Relaxed point defects in Bi2OS2 (P4/nmm)

Each is one defect in a periodic cell, named by the atoms that it adds and removes. Nearby atoms may have rearranged, and its site needn't be the most stable one. Unless it was free, the lattice is the bulk crystal's, which may come from another functional.

One O vacancy (Bi32O15S32, charge +2), relaxed in r2SCAN+rVV10:
79
Lattice="7.896 7.896 0 -7.896 7.896 0 0 0 13.9124" pbc="T T T"
O -0.988 4.933 0.003
O -0.959 8.881 0.041
O 2.96 8.882 0
O 6.88 8.883 0.042
O -0.99 12.83 0.003
Bi -2.98 4.944 1.227
Bi 1.003 4.928 1.227
Bi -2.978 12.812 1.226
Bi 1.002 12.845 1.227
Bi 1.039 8.884 1.276
Bi 4.879 8.878 1.276
Bi 0.747 0.995 1.423
Bi -2.725 8.878 1.419
S -0.967 2.924 2.607
S -4.94 6.939 2.552
S -1.017 6.943 2.61
S 2.953 6.894 2.595
S 6.927 6.942 2.606
S -4.942 10.825 2.553
S -1.018 10.822 2.61
S 2.956 10.87 2.595
Bi 2.962 2.963 5.063
Bi -4.934 6.906 5.061
Bi 2.961 6.911 5.113
Bi 2.963 10.855 5.114
Bi -0.964 2.944 5.156
Bi -0.987 6.926 5.157
Bi -0.988 10.841 5.156
Bi -0.965 14.819 5.152
S 0.982 0.987 5.483
S -2.962 4.934 5.475
S 0.98 4.937 5.481
S 4.934 4.936 5.476
S -2.964 8.882 5.477
S 0.979 8.883 5.489
S 4.934 8.883 5.484
S 0.98 12.83 5.479
S -0.983 2.962 8.425
S -4.927 6.909 8.429
S -0.98 6.907 8.43
S 2.968 6.909 8.419
S -4.928 10.857 8.429
S -0.98 10.859 8.431
S 2.968 10.858 8.419
S -0.982 14.804 8.428
Bi 1.008 4.923 8.746
Bi 1.005 12.841 8.745
Bi 0.988 0.988 8.847
Bi -2.982 4.943 8.753
Bi 4.915 4.926 8.756
Bi 0.991 8.885 8.795
Bi 4.93 8.885 8.796
Bi -2.961 8.884 8.851
S 1.022 4.911 11.296
S 4.91 4.914 11.299
S -2.986 4.955 11.299
S 0.977 8.882 11.313
S 4.954 8.885 11.312
S 1.022 12.853 11.295
S -6.874 8.882 11.357
S -2.988 8.881 11.36
Bi 2.944 3.199 12.485
Bi -4.943 6.667 12.487
Bi 2.96 6.962 12.629
Bi 2.954 10.8 12.629
Bi -0.984 2.944 12.681
Bi -1.005 6.923 12.681
Bi 6.92 6.921 12.682
Bi -1.009 10.84 12.681
O 1.031 2.916 13.903
O 2.959 4.962 13.873
O -6.87 6.943 13.902
O -3.003 6.949 13.906
O 0.995 6.917 13.907
O 4.923 6.917 13.906
O -3.002 10.816 13.906
O 0.994 10.848 13.905
O 4.924 10.848 13.905
O 2.962 12.802 13.875

One S vacancy (Bi32O16S31, charge -2), loosely relaxed in r2SCAN+rVV10:
79
Lattice="7.896 7.896 0 -7.896 7.896 0 0 0 13.9124" pbc="T T T"
O -4.923 4.938 0.003
O -0.994 4.937 0
O 2.97 4.939 0.002
O -2.969 6.912 0.001
O 4.944 6.912 -0.001
O -1 8.887 0.008
O 2.977 8.888 0.007
O -2.968 10.863 -0.001
O -0.995 12.837 0.001
Bi 0.986 0.998 1.272
Bi -2.963 4.942 1.286
Bi 0.988 4.895 1.273
Bi 4.939 4.94 1.285
Bi -2.974 8.886 1.268
Bi 0.988 8.885 1.26
Bi 4.949 8.887 1.267
Bi 0.988 12.881 1.273
S -0.922 2.969 2.599
S 2.895 2.969 2.601
S -4.997 6.905 2.599
S -1.016 6.917 2.586
S 2.986 6.918 2.587
S -1.019 10.858 2.586
S 2.989 10.856 2.587
S -0.926 14.801 2.598
Bi 2.638 2.853 5.15
Bi -1.091 6.93 5.121
Bi 3.081 6.926 5.12
Bi -5.254 7.014 5.147
Bi -1.094 10.843 5.12
Bi 3.084 10.847 5.121
Bi -0.651 2.845 5.154
Bi -0.653 14.918 5.152
S -2.965 4.936 5.507
S 4.924 4.932 5.507
S 0.984 5.002 5.549
S -2.993 8.885 5.481
S 0.973 8.884 5.476
S 4.954 8.885 5.48
S 0.983 12.766 5.548
S -0.964 2.963 8.433
S 2.949 2.969 8.436
S -4.947 6.902 8.436
S -0.995 6.918 8.429
S 2.969 6.92 8.433
S -0.997 10.849 8.428
S 2.966 10.85 8.433
S -0.965 14.805 8.433
Bi -2.961 4.932 8.708
Bi 4.934 4.937 8.708
Bi 0.979 8.885 8.746
Bi 0.979 0.987 8.77
Bi 0.979 4.945 8.781
Bi -2.964 8.886 8.757
Bi 4.938 8.886 8.762
Bi 0.979 12.824 8.781
S -2.956 4.939 11.257
S 4.939 4.939 11.257
S 0.99 4.955 11.301
S -6.899 8.885 11.259
S -2.953 8.885 11.279
S 0.99 8.885 11.272
S 4.941 8.885 11.281
S 0.989 12.819 11.299
Bi -1.003 2.978 12.66
Bi 2.978 2.978 12.662
Bi -4.923 6.904 12.663
Bi -0.986 6.91 12.67
Bi 2.959 6.909 12.673
Bi 6.896 6.902 12.661
Bi -0.985 10.862 12.67
Bi 2.959 10.863 12.673
O -0.987 0.991 13.893
O -2.952 2.965 13.91
O 0.988 2.979 13.872
O 0.987 6.928 13.901
O -4.931 8.887 13.889
O 0.987 10.849 13.9
O 0.988 14.792 13.87

One S vacancy (Bi32O16S31, charge -1, atomic moments summing to 0.7 μB), loosely relaxed in r2SCAN+rVV10:
79
Lattice="7.896 7.896 0 -7.896 7.896 0 0 0 13.9124" pbc="T T T"
O -2.955 2.966 -0.001
O -4.929 4.939 0.005
O -0.99 4.936 0.004
O 2.967 4.937 0.005
O -2.967 6.911 0
O 4.941 6.911 -0.001
O -0.995 8.886 0.005
O 2.972 8.886 0.005
O -2.967 10.862 0
O -0.99 12.836 0.004
Bi 0.986 0.993 1.255
Bi -2.96 4.939 1.283
Bi 0.988 4.908 1.268
Bi 4.938 4.939 1.283
Bi -2.972 8.887 1.265
Bi 0.988 8.886 1.258
Bi 4.949 8.887 1.265
Bi 0.988 12.865 1.269
S -0.956 2.963 2.604
S 2.928 2.966 2.603
S -4.967 6.909 2.603
S -0.997 6.918 2.583
S 2.966 6.918 2.585
S -0.998 10.855 2.584
S 2.967 10.855 2.586
S -0.957 14.808 2.604
Bi -0.774 2.842 5.142
Bi 2.762 2.851 5.141
Bi -1.038 6.916 5.104
Bi 3.022 6.914 5.106
Bi -5.133 7.022 5.141
Bi -1.039 10.855 5.105
Bi 3.022 10.857 5.107
Bi -0.774 14.928 5.142
S -2.971 4.943 5.455
S 4.92 4.927 5.456
S 0.983 4.966 5.505
S -2.975 8.885 5.479
S 0.981 8.885 5.465
S 4.943 8.885 5.48
S 0.983 12.804 5.505
S -0.976 2.961 8.431
S 2.958 2.967 8.431
S -4.938 6.907 8.431
S -0.987 6.913 8.423
S 2.964 6.913 8.424
S -0.987 10.858 8.423
S 2.965 10.858 8.424
S -0.976 14.809 8.431
Bi 0.984 0.989 8.788
Bi -2.966 4.937 8.757
Bi 0.984 4.945 8.792
Bi 4.931 4.938 8.757
Bi -2.961 8.886 8.781
Bi 0.983 8.886 8.77
Bi 4.927 8.885 8.781
Bi 0.984 12.826 8.792
S -2.955 4.937 11.278
S 0.99 4.947 11.301
S 4.94 4.939 11.278
S -6.901 8.886 11.271
S -2.953 8.886 11.292
S 0.991 8.886 11.288
S 4.941 8.886 11.293
S 0.99 12.826 11.301
Bi -1 2.975 12.665
Bi 2.974 2.975 12.665
Bi -4.923 6.903 12.665
Bi -0.984 6.911 12.67
Bi 2.958 6.911 12.672
Bi 6.897 6.902 12.665
Bi -0.984 10.861 12.67
Bi 2.958 10.861 12.672
O -0.987 0.99 13.899
O 0.988 2.972 13.888
O 0.987 6.918 13.903
O -4.933 8.886 13.897
O 0.987 10.854 13.903
O 0.988 14.799 13.888

One Bi vacancy (Bi31O16S32, charge -3), loosely relaxed in r2SCAN+rVV10:
79
Lattice="7.896 7.896 0 -7.896 7.896 0 0 0 13.9124" pbc="T T T"
O 0.986 2.971 0.045
O -0.976 4.951 0.005
O 2.951 4.951 0.004
O -0.976 12.817 0.004
O 2.951 12.817 0.005
O 0.986 14.798 0.045
O -4.929 8.884 0.051
O 6.903 8.884 0.051
Bi -2.96 4.936 1.201
Bi 0.988 4.944 1.242
Bi 4.936 4.936 1.201
Bi -2.952 8.884 1.241
Bi 0.989 8.884 1.217
Bi 4.929 8.884 1.243
Bi 0.988 12.824 1.242
Bi 0.987 0.988 1.306
S -0.992 2.964 2.633
S 2.957 2.965 2.632
S -4.939 6.908 2.632
S -0.985 6.918 2.637
S 2.951 6.92 2.636
S 6.904 6.91 2.633
S 2.952 10.85 2.636
S -0.986 10.851 2.637
Bi -0.968 2.951 5.167
Bi 2.948 2.95 5.165
Bi -4.948 6.925 5.165
Bi -0.99 6.911 5.152
Bi 2.971 6.912 5.153
Bi -0.99 10.863 5.152
Bi 2.97 10.86 5.153
Bi -0.968 14.82 5.168
S 4.936 4.939 5.45
S 0.99 0.99 5.457
S -2.96 4.937 5.45
S 0.988 4.943 5.47
S -2.964 8.886 5.472
S 0.988 8.886 5.47
S 4.94 8.886 5.471
S 0.989 12.829 5.47
S -0.964 2.967 8.372
S 2.949 2.966 8.372
S -4.946 6.909 8.373
S -0.994 6.925 8.428
S 2.981 6.926 8.426
S -0.994 10.848 8.428
S 2.982 10.848 8.427
S -0.965 14.805 8.372
Bi -2.959 4.938 8.746
Bi 4.936 4.939 8.746
Bi 0.987 4.788 8.79
Bi -3.131 8.884 8.788
Bi 0.987 8.886 8.797
Bi 5.102 8.884 8.785
Bi 0.986 12.983 8.788
S -2.953 4.934 11.299
S 0.992 4.88 11.323
S -3.02 8.884 11.323
S 0.993 8.885 11.312
S 5.004 8.885 11.323
S -2.953 12.834 11.299
S 0.991 12.889 11.323
S -6.905 8.883 11.38
Bi -0.895 2.868 12.594
Bi 2.863 2.866 12.592
Bi -5.033 7.008 12.591
Bi 7.002 7.005 12.593
Bi -1.018 6.88 12.653
Bi 2.988 6.879 12.653
Bi -1.018 10.888 12.654
Bi 2.989 10.889 12.654
O -2.951 6.921 13.907
O 0.987 6.911 13.899
O 4.924 6.92 13.907
O -0.987 8.884 13.908
O 2.963 8.884 13.908
O -2.952 10.848 13.907
O 4.925 10.848 13.907
O 0.986 10.857 13.899

One Bi vacancy (Bi31O16S32, charge -2, atomic moments summing to 0.6 μB), loosely relaxed in r2SCAN+rVV10:
79
Lattice="7.896 7.896 0 -7.896 7.896 0 0 0 13.9124" pbc="T T T"
O -0.989 4.946 0.005
O 2.964 4.947 0.007
O -2.954 6.909 -0.001
O -0.991 8.885 0.003
O 2.967 8.884 0.002
O -2.954 10.861 -0.001
O -0.989 12.823 0.005
O 2.964 12.823 0.006
Bi -2.96 4.938 1.245
Bi 0.989 4.93 1.237
Bi 4.937 4.935 1.245
Bi -2.966 8.885 1.238
Bi 0.988 8.884 1.231
Bi 4.943 8.885 1.237
Bi 0.989 12.84 1.237
Bi 0.985 0.989 1.268
S -0.984 2.96 2.628
S 2.953 2.961 2.628
S -4.943 6.914 2.628
S -0.99 6.912 2.622
S 2.956 6.912 2.622
S 6.913 6.914 2.628
S -0.99 10.858 2.623
S 2.956 10.858 2.622
Bi -0.987 6.913 5.143
Bi 2.971 6.912 5.143
Bi -0.987 10.858 5.142
Bi 2.971 10.859 5.142
Bi -0.963 2.944 5.166
Bi -4.949 6.93 5.166
Bi -4.949 10.84 5.166
Bi -0.963 14.827 5.167
S 0.988 0.989 5.478
S -2.962 4.935 5.458
S 0.986 4.938 5.473
S 4.933 4.94 5.458
S -2.963 8.886 5.476
S 0.982 8.886 5.472
S 4.934 8.886 5.469
S 0.985 12.833 5.473
S -0.985 2.976 8.413
S 2.969 2.971 8.416
S -4.928 6.904 8.416
S -0.983 6.917 8.424
S 2.979 6.919 8.42
S -0.983 10.853 8.424
S 2.979 10.851 8.422
S -0.985 14.794 8.413
Bi -2.963 4.936 8.736
Bi 4.933 4.94 8.736
Bi 0.985 4.803 8.789
Bi -3.116 8.884 8.789
Bi 0.985 8.884 8.79
Bi 5.08 8.884 8.789
Bi 0.984 12.969 8.789
S -2.952 4.936 11.301
S 0.992 4.908 11.324
S -2.991 8.885 11.325
S 0.992 8.885 11.313
S 4.974 8.885 11.323
S -2.953 12.834 11.301
S 0.992 12.861 11.325
S -6.901 8.885 11.356
Bi -0.988 2.963 12.621
Bi 2.956 2.957 12.621
Bi -4.941 6.917 12.621
Bi -0.999 6.899 12.649
Bi 2.97 6.899 12.649
Bi 6.909 6.911 12.621
Bi -0.999 10.869 12.649
Bi 2.97 10.87 12.649
O -0.978 0.989 13.906
O 0.987 2.958 13.899
O -6.909 6.916 13.899
O 0.987 6.909 13.904
O 4.928 6.909 13.91
O -4.941 8.885 13.908
O 0.987 10.86 13.905
O 4.928 10.861 13.91

One interstitial O atom (Bi32O17S32, charge -2), loosely relaxed in r2SCAN+rVV10:
81
Lattice="7.896 7.896 0 -7.896 7.896 0 0 0 13.9124" pbc="T T T"
O -0.898 0.988 0.041
O 1.074 2.994 0.02
O -6.822 6.878 0.02
O -4.808 8.884 0.016
O 3.025 8.884 0.002
Bi 1.083 4.953 1.24
Bi -2.863 8.884 1.245
Bi 1.07 8.884 1.225
Bi 5.05 8.884 1.241
Bi 1.083 12.814 1.24
Bi -2.866 4.908 1.251
Bi -2.867 12.86 1.251
Bi -6.735 8.883 1.408
S 3.147 3.225 2.41
S -4.75 6.647 2.41
S -0.964 6.888 2.593
S 3 6.935 2.591
S 3 10.832 2.591
S -0.964 10.879 2.593
S -0.855 2.913 2.661
S -0.855 14.855 2.661
O -5.909 8.884 3.733
Bi 2.701 2.701 4.834
Bi -5.195 7.169 4.834
Bi 2.887 6.849 5.102
Bi -1.084 6.885 5.114
Bi -1.084 10.884 5.114
Bi 2.887 10.919 5.102
Bi -1.105 2.968 5.206
Bi 6.791 6.903 5.206
S 0.837 4.933 5.486
S 4.785 4.882 5.501
S -3.111 4.99 5.501
S -3.095 8.884 5.466
S 0.89 8.884 5.469
S 4.771 8.884 5.495
S 0.837 12.835 5.488
S 0.543 0.988 6.137
S 2.853 2.927 8.428
S -5.044 6.944 8.428
S -1.055 6.919 8.434
S 2.907 6.914 8.428
S -1.055 10.848 8.434
S 2.907 10.854 8.428
S -1.086 3.021 8.53
S 6.81 6.851 8.529
Bi 0.982 4.929 8.775
Bi 4.908 4.911 8.788
Bi -2.988 4.96 8.788
Bi -2.992 8.884 8.773
Bi 0.972 8.884 8.763
Bi 4.936 8.884 8.781
Bi 0.982 12.839 8.775
Bi 0.959 0.988 8.899
S -2.922 4.942 11.299
S 1.051 4.934 11.287
S -2.932 8.884 11.288
S 1.027 8.884 11.268
S 5.001 8.884 11.283
S -2.922 12.825 11.299
S 1.051 12.833 11.287
S -6.815 8.884 11.458
Bi -0.919 6.89 12.646
Bi 3.054 6.925 12.64
Bi 3.054 10.843 12.64
Bi -0.919 10.878 12.646
Bi -0.858 2.928 12.691
Bi -4.859 6.911 12.683
Bi -4.859 10.857 12.683
Bi -0.859 14.839 12.69
O -2.883 2.91 13.876
O -4.853 4.88 13.882
O -0.89 4.931 13.884
O 3.044 4.992 13.883
O -2.87 6.883 13.9
O 1.048 6.938 13.873
O 5.013 6.962 13.876
O -0.945 8.884 13.89
O 1.047 10.83 13.873
O -2.87 10.884 13.9
O -0.89 12.836 13.884

One interstitial O atom (Bi32O17S32, charge -1, atomic moments summing to 0.7 μB), loosely relaxed in r2SCAN+rVV10:
81
Lattice="7.896 7.896 0 -7.896 7.896 0 0 0 13.9124" pbc="T T T"
O -0.904 0.988 0.037
O 1.06 2.974 0.007
O -6.836 6.898 0.007
O 3.017 8.884 -0.001
Bi -2.881 4.928 1.248
Bi 1.067 4.946 1.24
Bi -2.866 8.884 1.228
Bi 1.062 8.884 1.23
Bi -2.881 12.84 1.248
Bi 1.067 12.821 1.24
Bi -6.785 8.884 1.334
Bi 5.031 8.884 1.254
S -4.786 6.787 2.455
S -4.786 10.98 2.455
S -0.902 2.922 2.633
S -0.954 6.897 2.584
S 2.995 6.916 2.593
S -0.954 10.87 2.584
S 2.996 10.851 2.593
S -0.901 14.846 2.633
O -6.128 8.884 4.114
Bi -5.084 7.071 4.927
Bi -5.084 10.697 4.927
Bi -1.036 6.886 5.1
Bi 2.894 6.861 5.104
Bi -1.036 10.882 5.101
Bi 2.894 10.907 5.104
Bi -1.113 2.994 5.162
Bi 6.782 6.878 5.162
S -3.047 8.884 5.446
S 0.865 4.915 5.463
S 4.804 4.864 5.477
S -3.093 5.008 5.477
S 0.914 8.884 5.465
S 4.788 8.884 5.486
S 0.865 12.853 5.463
S 0.566 0.988 6.005
S 2.881 2.933 8.435
S -5.015 6.939 8.435
S -1.043 6.915 8.425
S 2.906 6.906 8.423
S -1.042 10.853 8.425
S 2.906 10.862 8.423
S -1.074 2.995 8.469
S 6.821 6.877 8.469
Bi -2.966 4.946 8.791
Bi 0.995 4.925 8.776
Bi -2.966 8.884 8.781
Bi 0.993 8.884 8.775
Bi 4.943 8.884 8.792
Bi -2.966 12.821 8.791
Bi 0.995 12.843 8.776
Bi -6.905 8.884 8.89
S -2.912 4.935 11.3
S 1.042 4.931 11.29
S -2.915 8.884 11.291
S 1.034 8.884 11.282
S 4.994 8.884 11.298
S -2.912 12.833 11.301
S 1.042 12.837 11.29
S -6.836 8.884 11.412
Bi -0.916 6.895 12.639
Bi 3.043 6.919 12.649
Bi 3.043 10.849 12.649
Bi -0.917 10.873 12.639
Bi -0.892 2.944 12.681
Bi -4.864 6.909 12.668
Bi -4.864 10.859 12.668
Bi -0.892 14.823 12.681
O -2.894 2.933 13.891
O -4.865 4.907 13.895
O -0.907 4.93 13.897
O 3.031 4.964 13.895
O -2.88 6.891 13.888
O 1.044 6.917 13.886
O 5.002 6.938 13.891
O -4.837 8.884 13.907
O -0.927 8.884 13.883
O -2.881 10.877 13.888
O 1.045 10.85 13.886
O -0.907 12.838 13.897

One interstitial S atom (Bi32O16S33, charge -2), loosely relaxed in r2SCAN+rVV10:
81
Lattice="7.896 7.896 0 -7.896 7.896 0 0 0 13.9124" pbc="T T T"
O -0.988 4.935 0.002
O -4.939 8.88 0.006
O -0.952 8.883 0.036
O 2.96 8.883 0.002
O 6.876 8.883 0.036
O -0.987 12.831 0.002
Bi -2.971 4.945 1.242
Bi 0.987 4.929 1.24
Bi 4.926 4.926 1.24
Bi 0.981 8.884 1.248
Bi 4.935 8.883 1.248
Bi 0.988 12.838 1.243
Bi -6.891 8.881 1.271
Bi -2.981 8.881 1.273
S 2.963 2.985 2.439
S -4.933 6.885 2.457
S -1.06 3.046 2.573
S -0.914 6.822 2.564
S 2.956 6.887 2.621
S -0.915 10.945 2.567
S 2.956 10.881 2.621
S -1.06 14.722 2.57
S -2.868 8.887 4.514
S 0.902 0.988 4.551
Bi -4.935 6.975 5.028
Bi -4.937 10.824 5.006
Bi -0.975 2.952 5.08
Bi -1.015 6.933 5.07
Bi 2.962 6.893 5.121
Bi 6.924 6.927 5.075
Bi -1.012 10.841 5.071
Bi 2.963 10.887 5.12
S 0.977 4.925 5.496
S -2.961 4.957 5.497
S 0.987 8.887 5.462
S 4.929 8.886 5.467
S -2.96 12.817 5.495
S 0.977 12.849 5.499
S -4.888 8.917 6.948
S -0.971 2.971 8.405
S -1.002 6.896 8.399
S -1.006 10.863 8.401
S -0.974 14.786 8.402
S 2.962 6.917 8.451
S 2.961 10.844 8.452
Bi -2.97 4.945 8.825
Bi 1.003 4.917 8.839
Bi 4.921 4.92 8.827
Bi 0.965 8.878 8.789
Bi 4.973 8.878 8.789
Bi 1.001 12.845 8.838
Bi -6.82 8.881 8.893
Bi -2.999 8.878 8.915
S 2.95 3.027 9.406
S -4.947 6.835 9.368
S -2.878 4.868 11.331
S 0.9 5.009 11.342
S 0.966 8.882 11.286
S 4.962 8.883 11.289
S 0.903 12.757 11.341
S -2.876 12.898 11.33
S 0.946 0.985 11.464
S -2.932 8.881 11.482
Bi -4.94 6.93 12.646
Bi -4.94 10.835 12.649
Bi -0.98 2.95 12.671
Bi -0.998 6.915 12.673
Bi 2.959 6.904 12.665
Bi 6.917 6.92 12.67
Bi -0.998 10.852 12.674
Bi 2.959 10.863 12.666
O 0.973 2.968 13.909
O 2.962 4.969 13.884
O -2.957 6.897 13.91
O 1.001 6.923 13.908
O 4.917 6.924 13.907
O 1.001 10.844 13.909
O 4.917 10.843 13.909
O -2.954 10.869 13.91
O 2.962 12.8 13.886
O 0.976 14.797 13.909

One interstitial Bi atom (Bi33O16S32, charge +5), relaxed in r2SCAN+rVV10:
81
Lattice="7.896 7.896 0 -7.896 7.896 0 0 0 13.9124" pbc="T T T"
O -4.934 8.881 0.058
Bi 0.8 0.951 1.031
Bi -2.777 8.847 1.036
Bi 0.886 4.923 1.118
Bi -2.863 12.819 1.115
Bi -2.944 4.892 1.182
Bi 0.99 8.892 1.176
Bi 4.931 8.892 1.175
Bi 0.969 12.788 1.182
S -0.992 2.967 2.592
S -1.002 6.875 2.566
S 2.957 10.841 2.558
S -0.987 10.862 2.59
S -0.981 14.776 2.565
S -4.943 6.645 2.948
S 2.958 6.257 2.959
S 2.96 4.164 3.108
Bi -4.943 9.088 3.378
Bi -1.031 6.949 5.044
Bi 2.964 10.785 5.042
Bi -0.932 14.845 5.04
Bi -0.967 2.952 5.084
Bi -0.993 10.843 5.083
S -6.746 8.901 5.377
S -3.137 8.902 5.376
S 0.915 8.888 5.418
S 4.992 8.886 5.42
S -2.932 4.844 5.576
Bi 2.969 6.99 5.559
S 0.949 12.744 5.574
Bi -4.93 6.59 5.711
S 0.93 5.064 5.824
S 4.978 5.073 5.836
Bi 2.966 3.351 5.905
S -0.95 2.949 8.43
S -1.023 6.936 8.44
S -1.011 10.848 8.432
S 2.967 10.851 8.411
S -0.937 14.834 8.436
S -4.925 6.86 8.542
S 2.967 6.912 8.508
S 2.973 3.052 8.62
Bi -2.939 4.877 8.831
Bi 0.979 8.906 8.791
Bi 4.942 8.907 8.788
Bi 0.967 12.775 8.831
Bi 0.936 0.973 8.856
Bi 0.893 4.996 8.907
Bi -2.908 8.869 8.855
Bi -2.865 12.893 8.909
S 0.964 0.981 11.325
S -2.964 4.912 11.338
S -2.932 8.876 11.323
S 0.999 8.877 11.295
S 4.932 8.878 11.293
S 1 12.809 11.337
S 0.961 4.91 11.403
S -2.928 12.806 11.407
Bi -1.049 2.973 12.508
Bi -0.947 6.857 12.518
Bi -0.93 10.869 12.511
Bi -1.03 14.752 12.516
Bi 2.959 6.875 12.64
Bi 2.959 10.837 12.606
Bi -4.937 6.903 12.653
Bi -4.937 10.833 12.667
O -1.042 4.913 13.824
O -0.924 8.87 13.836
O 6.844 8.871 13.834
O -0.929 12.808 13.822
O 0.945 2.911 13.857
O 2.961 4.894 13.905
O -4.936 4.951 13.891
O -2.936 6.921 13.86
O 0.979 6.905 13.863
O 4.939 6.907 13.862
O 2.961 8.834 13.907
O -2.922 10.806 13.858
O 0.993 10.818 13.882
O 4.927 10.818 13.882
O 0.96 14.818 13.858

One interstitial Bi atom (Bi33O16S32, charge +3), loosely relaxed in r2SCAN+rVV10:
81
Lattice="7.896 7.896 0 -7.896 7.896 0 0 0 13.9124" pbc="T T T"
O -2.958 2.959 0.05
O -4.935 4.942 0.057
O -0.985 4.958 0.068
O -2.942 6.914 0.065
O 0.962 6.901 0.062
O 4.956 6.901 0.066
O -0.992 8.859 0.071
O 2.961 8.872 0.058
O 6.913 8.858 0.066
O 0.981 10.855 0.052
O -0.991 12.853 0.073
O 0.963 14.809 0.062
O 0.869 2.962 0.233
O 2.962 5.051 0.247
O -4.936 8.77 0.241
O -2.846 10.858 0.238
Bi -2.989 4.905 1.328
Bi 1.016 8.909 1.332
Bi 4.909 8.911 1.33
Bi 1.018 12.804 1.33
Bi 0.881 0.881 1.448
Bi 0.875 5.04 1.451
Bi -2.852 8.771 1.453
Bi -2.847 12.943 1.456
S 2.936 2.957 2.516
S 2.955 10.854 2.633
S -1.043 2.96 2.658
S -4.94 6.862 2.662
S -0.992 6.907 2.661
S 6.905 6.909 2.661
S 2.957 6.955 2.665
S -0.945 10.855 2.663
Bi -4.932 10.856 5.009
Bi -1.032 2.959 5.168
Bi -4.934 6.869 5.171
Bi -0.987 6.906 5.185
Bi 2.961 6.944 5.172
Bi -0.94 10.855 5.172
Bi 2.963 10.853 5.159
Bi -0.99 14.801 5.184
S 0.979 0.988 5.42
S 0.979 4.927 5.42
S 4.93 4.929 5.429
S -2.964 8.882 5.43
S -2.971 4.932 5.549
S 0.98 8.875 5.554
S 4.926 8.879 5.551
S 0.981 12.832 5.551
S 2.946 2.954 7.953
S -1.001 2.955 8.417
S -4.94 6.903 8.422
S -0.992 6.904 8.427
S 2.955 6.904 8.427
S 6.901 6.902 8.428
S -0.985 10.852 8.422
S 2.955 10.853 8.463
Bi 0.895 0.905 8.556
Bi 0.899 5.002 8.57
Bi -2.884 8.801 8.568
Bi -2.889 12.899 8.578
Bi -3.001 4.906 8.883
Bi 1.013 8.902 8.886
Bi 4.893 8.901 8.884
Bi 1.012 12.802 8.884
Bi -4.94 10.841 10.654
S -6.878 8.91 11.146
S 1.02 4.895 11.154
S -2.987 8.911 11.155
S -2.99 12.792 11.159
S -2.971 4.92 11.382
S 1.002 8.893 11.385
S 4.925 8.892 11.383
S 1.003 12.815 11.383
Bi 2.959 10.855 12.67
Bi -1 2.96 12.766
Bi -4.937 6.897 12.769
Bi -0.989 6.909 12.773
Bi 2.959 6.92 12.771
Bi 6.905 6.906 12.772
Bi -0.976 10.856 12.771
Bi 2.965 2.967 13.519

One interstitial Bi atom (Bi33O16S32, charge +4, atomic moments summing to 0.7 μB), loosely relaxed in r2SCAN+rVV10:
81
Lattice="7.896 7.896 0 -7.896 7.896 0 0 0 13.9124" pbc="T T T"
O 2.96 8.834 0.003
O -4.937 8.88 0.025
Bi 0.833 0.939 1.051
Bi 0.88 4.932 1.125
Bi -2.81 8.835 1.057
Bi -2.858 12.829 1.122
Bi -2.942 4.9 1.194
Bi 0.974 8.892 1.186
Bi 4.946 8.892 1.185
Bi 0.966 12.796 1.194
S -0.976 2.974 2.578
S -1.012 6.884 2.554
S 2.953 10.821 2.575
S -1.008 10.869 2.579
S -0.975 14.784 2.553
S 2.956 6.421 2.913
S -4.946 6.804 2.934
S 2.961 4.335 3.149
Bi -4.946 9.313 3.48
Bi -0.99 2.947 5.088
Bi -1.062 6.933 5.056
Bi -0.987 10.839 5.088
Bi 2.964 10.757 5.064
Bi -0.914 14.826 5.054
S -6.786 8.94 5.391
S -3.092 8.937 5.381
S 1.016 8.762 5.468
S 4.908 8.76 5.47
S -2.984 4.854 5.556
Bi -4.933 6.601 5.621
Bi 2.964 6.92 5.559
S 1.009 12.741 5.558
S 0.705 4.97 5.741
S -2.68 12.859 5.748
Bi 2.965 3.527 5.912
S -0.965 2.919 8.438
S -0.985 10.818 8.441
S 2.972 10.822 8.419
S -4.921 6.848 8.531
S -1.004 6.9 8.459
S 2.971 6.875 8.53
S -0.944 14.797 8.456
S -4.919 10.869 8.639
Bi 0.96 0.961 8.847
Bi -2.954 4.87 8.813
Bi -2.93 8.857 8.845
Bi 0.983 8.88 8.798
Bi 4.94 8.882 8.795
Bi 0.983 12.768 8.814
Bi 0.904 4.953 8.877
Bi -2.875 12.849 8.877
S 0.963 0.973 11.328
S -2.966 4.903 11.325
S -2.933 8.866 11.325
S 0.992 8.876 11.306
S 4.938 8.877 11.304
S 1 12.801 11.326
S 0.948 4.917 11.373
S -2.915 12.814 11.376
Bi -1.037 2.971 12.522
Bi -0.956 6.867 12.52
Bi -0.943 10.866 12.525
Bi -1.024 14.763 12.519
Bi -4.937 6.894 12.639
Bi 2.958 6.884 12.641
Bi 2.958 10.838 12.621
Bi -4.937 10.847 12.66
O -1.047 4.916 13.829
O -0.942 8.871 13.84
O 6.86 8.873 13.837
O -0.926 12.81 13.828
O 0.958 2.927 13.86
O -4.937 4.945 13.899
O 2.96 4.911 13.903
O -2.946 6.908 13.86
O 0.97 6.91 13.854
O 4.947 6.913 13.853
O -2.937 10.821 13.862
O 0.986 10.822 13.89
O 4.932 10.823 13.889
O 0.967 14.805 13.857
